Relaxed structures: P-43m Cu3TaTe4(110) on P63/mmc WS2(0001)

2 cells of Cu3TaTe4(110) on 11 of WS2(0001), with [1-10] along [5-4-10]; the film is strained by +1.6% and −4.7% in the plane and +1.4% along its normal. The learned potential PET-MAD placed the film on the substrate, for up to three pairs of terminations. DFT then relaxed up to 6 Å on each side of the interface, with the rest of the substrate held and the rest of the film rigid, and the same atoms of each slab alone.

The interface (36 Cu, 88 S, 12 Ta, 48 Te and 44 W atoms), relaxed in r2SCAN+rVV10:
228
Lattice="-1.5837 8.2292 0 -11.0859 -2.7431 0 0 0 64" pbc="T T F"
S -9.501 -1.83 7.127
S -11.085 0.913 7.127
S -7.917 0.913 7.127
S -4.75 0.913 7.127
S -1.583 0.913 7.127
S -9.501 3.656 7.127
S -6.334 3.656 7.127
S -3.166 3.656 7.127
S -7.917 6.399 7.127
S -4.75 6.399 7.127
S -1.583 6.399 7.127
W -11.086 -0.916 8.689
W -7.919 -0.916 8.689
W -4.752 -0.916 8.689
W -9.503 1.827 8.689
W -6.335 1.827 8.689
W -3.168 1.827 8.689
W -11.086 4.57 8.689
W -7.919 4.57 8.689
W -4.752 4.57 8.689
W -1.584 4.57 8.689
W -3.168 7.313 8.689
S -9.502 -1.829 10.251
S -11.086 0.914 10.251
S -7.918 0.914 10.251
S -4.751 0.914 10.251
S -1.584 0.914 10.251
S -9.502 3.657 10.251
S -6.335 3.657 10.251
S -3.167 3.657 10.251
S -7.918 6.4 10.251
S -4.751 6.4 10.251
S -1.584 6.4 10.251
S -11.086 -0.914 13.304
S -7.919 -0.914 13.304
S -4.751 -0.914 13.304
S -9.502 1.829 13.304
S -6.335 1.829 13.304
S -3.167 1.829 13.304
S -11.086 4.572 13.304
S -7.919 4.572 13.304
S -4.751 4.572 13.304
S -1.584 4.572 13.304
S -3.167 7.315 13.304
W -9.502 -1.829 14.865
W -11.086 0.914 14.865
W -7.919 0.914 14.865
W -4.751 0.914 14.865
W -1.584 0.914 14.865
W -9.502 3.657 14.865
W -6.335 3.657 14.865
W -3.167 3.657 14.865
W -7.919 6.4 14.865
W -4.751 6.4 14.865
W -1.584 6.4 14.865
S -11.086 -0.914 16.427
S -7.919 -0.914 16.427
S -4.751 -0.914 16.427
S -9.502 1.829 16.427
S -6.335 1.829 16.427
S -3.167 1.829 16.427
S -11.086 4.572 16.427
S -7.919 4.572 16.427
S -4.751 4.572 16.427
S -1.584 4.572 16.427
S -3.167 7.315 16.427
S -9.502 -1.829 19.513
S -11.086 0.914 19.513
S -7.919 0.914 19.513
S -4.751 0.914 19.513
S -1.584 0.914 19.513
S -9.502 3.657 19.513
S -6.335 3.657 19.513
S -3.167 3.657 19.513
S -7.919 6.4 19.513
S -4.751 6.4 19.513
S -1.584 6.4 19.513
W -11.086 -0.914 21.075
W -7.919 -0.914 21.075
W -4.751 -0.914 21.075
W -9.502 1.829 21.075
W -6.335 1.829 21.075
W -3.167 1.829 21.075
W -11.086 4.572 21.075
W -7.919 4.572 21.075
W -4.751 4.572 21.075
W -1.584 4.572 21.075
W -3.167 7.315 21.075
S -9.502 -1.829 22.637
S -11.086 0.914 22.637
S -7.919 0.914 22.637
S -4.751 0.914 22.637
S -1.584 0.914 22.637
S -9.502 3.657 22.637
S -6.335 3.657 22.637
S -3.167 3.657 22.637
S -7.919 6.4 22.637
S -4.751 6.4 22.637
S -1.584 6.4 22.637
S -11.092 -0.911 25.704
S -7.907 -0.894 25.717
S -4.757 -0.899 25.728
S -9.491 1.822 25.717
S -6.334 1.831 25.75
S -3.18 1.795 25.709
S -11.092 4.571 25.695
S -7.919 4.583 25.712
S -4.76 4.573 25.689
S -1.57 4.568 25.708
S -3.162 7.314 25.71
W -3.164 3.633 27.233
W -9.502 -1.816 27.253
W -11.078 0.909 27.279
W -7.919 0.922 27.303
W -4.754 0.918 27.313
W -1.582 0.91 27.279
W -9.506 3.658 27.262
W -6.339 3.669 27.282
W -7.921 6.407 27.287
W -4.747 6.404 27.267
W -1.587 6.396 27.277
S -11.078 -0.92 28.843
S -9.508 1.837 28.848
S -3.156 1.836 28.846
S -1.602 4.529 28.847
S -11.089 4.599 28.784
S -7.936 4.575 28.84
S -4.712 4.562 28.77
S -3.166 7.31 28.849
S -7.927 -0.916 28.852
S -4.745 -0.923 28.855
S -6.35 1.869 28.922
Cu -1.527 4.262 31.116
Cu -6.632 2.516 31.219
Te -5.801 4.896 31.597
Te -11.083 3.439 31.659
Te -7.864 1.425 33.243
Te -2.456 2.915 33.157
Cu -4.269 4.714 33.636
Ta -1.511 5.383 33.626
Te -3.423 7.155 33.626
Ta -7.08 3.965 33.652
Cu -9.736 3.168 33.796
Te -9.032 5.675 33.754
Te -10.374 -1.248 35.574
Te -4.8 0.1 35.586
Cu -6.686 1.826 35.613
Cu -1.218 3.188 35.562
Cu -7.409 5.961 35.718
Cu -1.898 7.352 35.689
Te -5.557 4.172 35.805
Te -11.178 2.76 35.858
Cu -9.06 -0.845 37.771
Ta -6.272 -0.229 37.77
Cu -3.517 0.527 37.771
Ta -0.729 1.143 37.77
Te -8.188 1.594 37.771
Te -2.645 2.965 37.771
Te -8.862 5.545 37.769
Te -3.319 6.916 37.769
Te -11.154 2.851 39.815
Te -5.611 4.223 39.815
Cu -6.689 1.866 39.866
Cu -1.146 3.237 39.866
Cu -7.486 5.98 39.908
Cu -1.943 7.351 39.908
Te -10.361 -1.267 39.96
Te -4.818 0.104 39.96
Te -8.071 1.43 42.004
Te -2.528 2.802 42.004
Cu -9.852 3.27 42.006
Ta -7.064 3.886 42.005
Cu -4.309 4.641 42.006
Ta -1.521 5.257 42.005
Te -8.98 5.708 42.006
Te -3.437 7.08 42.006
Te -10.362 -1.263 44.049
Te -4.819 0.108 44.049
Cu -6.694 1.865 44.142
Cu -1.151 3.237 44.142
Cu -7.481 5.98 44.101
Cu -1.938 7.352 44.101
Te -11.153 2.847 44.194
Te -5.61 4.219 44.194
Cu -9.06 -0.845 46.241
Ta -6.272 -0.229 46.239
Cu -3.517 0.527 46.241
Ta -0.729 1.143 46.239
Te -8.188 1.594 46.24
Te -2.645 2.965 46.24
Te -8.862 5.545 46.239
Te -3.319 6.916 46.239
Cu -6.689 1.866 48.336
Te -11.154 2.851 48.284
Cu -1.146 3.237 48.336
Te -5.611 4.223 48.284
Te -10.361 -1.267 48.429
Te -4.818 0.104 48.429
Cu -7.486 5.98 48.377
Cu -1.943 7.351 48.377
Te -8.071 1.43 50.473
Te -2.528 2.802 50.473
Cu -9.852 3.27 50.475
Ta -7.064 3.886 50.474
Cu -4.309 4.641 50.475
Ta -1.521 5.257 50.474
Te -8.98 5.708 50.475
Te -3.437 7.08 50.475
Te -10.361 -1.252 52.517
Te -4.818 0.12 52.517
Cu -6.73 1.867 52.625
Cu -1.187 3.239 52.625
Cu -7.461 5.99 52.553
Cu -1.918 7.362 52.553
Te -11.154 2.836 52.661
Te -5.611 4.207 52.661
Cu -9.054 -0.868 54.726
Ta -6.285 -0.208 54.707
Cu -3.511 0.504 54.726
Ta -0.742 1.163 54.707
Te -8.186 1.579 54.745
Te -2.643 2.95 54.745
Te -8.854 5.47 54.663
Te -3.311 6.842 54.663
Cu -7.232 6.109 56.419
Cu -1.689 7.481 56.419
Te -10.369 -1.229 56.938
Te -4.826 0.143 56.938

The strained slab of P-43m Cu3TaTe4(110) alone (36 Cu, 12 Ta and 48 Te atoms), relaxed in r2SCAN+rVV10:
96
Lattice="-1.5837 8.2292 0 -11.0859 -2.7431 0 0 0 40.32" pbc="T T F"
Te -11.208 2.947 7.357
Te -5.664 4.318 7.357
Cu -6.476 2.051 7.867
Cu -0.935 3.423 7.866
Te -9.003 5.713 9.536
Te -3.46 7.085 9.537
Te -8.093 1.392 9.621
Te -2.55 2.764 9.621
Cu -9.872 3.268 9.555
Ta -7.101 3.933 9.584
Cu -4.329 4.64 9.556
Ta -1.558 5.305 9.585
Te -10.38 -1.248 11.62
Te -4.837 0.123 11.62
Cu -6.689 1.904 11.722
Cu -1.146 3.276 11.722
Cu -7.534 5.995 11.651
Cu -1.99 7.367 11.652
Te -11.169 2.893 11.764
Te -5.626 4.264 11.765
Cu -9.078 -0.82 13.809
Ta -6.29 -0.204 13.808
Cu -3.535 0.551 13.809
Ta -0.747 1.167 13.808
Te -8.206 1.618 13.809
Te -2.663 2.99 13.809
Te -8.88 5.569 13.807
Te -3.337 6.941 13.807
Cu -6.707 1.89 15.904
Te -11.172 2.876 15.852
Cu -1.164 3.262 15.904
Te -5.629 4.247 15.852
Cu -7.504 6.004 15.945
Cu -1.961 7.376 15.945
Te -10.379 -1.242 15.998
Te -4.836 0.129 15.998
Te -8.088 1.455 18.042
Te -2.545 2.826 18.042
Cu -9.87 3.294 18.044
Ta -7.082 3.91 18.042
Cu -4.327 4.666 18.044
Ta -1.539 5.282 18.042
Te -8.998 5.733 18.043
Te -3.455 7.105 18.043
Te -10.38 -1.239 20.087
Te -4.837 0.133 20.087
Cu -7.498 6.005 20.139
Cu -1.956 7.376 20.139
Cu -6.712 1.89 20.18
Te -11.171 2.872 20.232
Cu -1.169 3.261 20.18
Te -5.628 4.244 20.232
Cu -9.078 -0.82 22.278
Ta -6.29 -0.204 22.277
Cu -3.535 0.551 22.278
Ta -0.747 1.167 22.277
Te -8.206 1.618 22.278
Te -2.663 2.99 22.278
Te -8.88 5.569 22.276
Te -3.337 6.941 22.276
Te -11.172 2.876 24.322
Te -5.629 4.247 24.322
Cu -6.707 1.89 24.373
Cu -1.164 3.262 24.373
Cu -7.504 6.004 24.414
Cu -1.961 7.376 24.414
Te -10.379 -1.242 24.467
Te -4.836 0.129 24.467
Te -8.088 1.455 26.511
Te -2.545 2.826 26.511
Cu -9.87 3.294 26.513
Ta -7.082 3.91 26.512
Cu -4.327 4.666 26.513
Ta -1.539 5.282 26.512
Te -8.998 5.733 26.513
Te -3.455 7.105 26.513
Te -10.379 -1.227 28.554
Te -4.836 0.144 28.554
Cu -7.479 6.015 28.591
Cu -1.936 7.386 28.591
Cu -6.748 1.892 28.663
Te -11.172 2.86 28.699
Cu -1.205 3.263 28.663
Te -5.629 4.232 28.699
Ta -6.303 -0.184 30.744
Ta -0.76 1.188 30.744
Te -8.872 5.495 30.701
Te -3.329 6.866 30.701
Cu -9.072 -0.843 30.764
Cu -3.529 0.528 30.764
Te -8.204 1.604 30.783
Te -2.661 2.975 30.783
Cu -7.25 6.134 32.457
Cu -1.707 7.506 32.457
Te -10.387 -1.204 32.975
Te -4.844 0.167 32.975
